Relaxed crystal structures

Na3NiO3 (P-1), relaxed in r2SCAN+U:
{"group": "P-1", "cell": {"a": 5.712, "b": 5.816, "c": 6.288, "alpha": 64.71, "beta": 89.17, "gamma": 85.99}, "sites": [["Na", "2i", 0.0587, 0.2697, 0.4429], ["Na", "2i", 0.1397, 0.2638, 0.9836], ["Na", "2i", 0.4364, 0.7599, 0.7448], ["Ni", "2i", 0.3719, 0.6858, 0.3131], ["O", "2i", 0.2423, 0.5948, 0.102], ["O", "2i", 0.2556, 0.9668, 0.3465], ["O", "2i", 0.3067, 0.4189, 0.629]]}
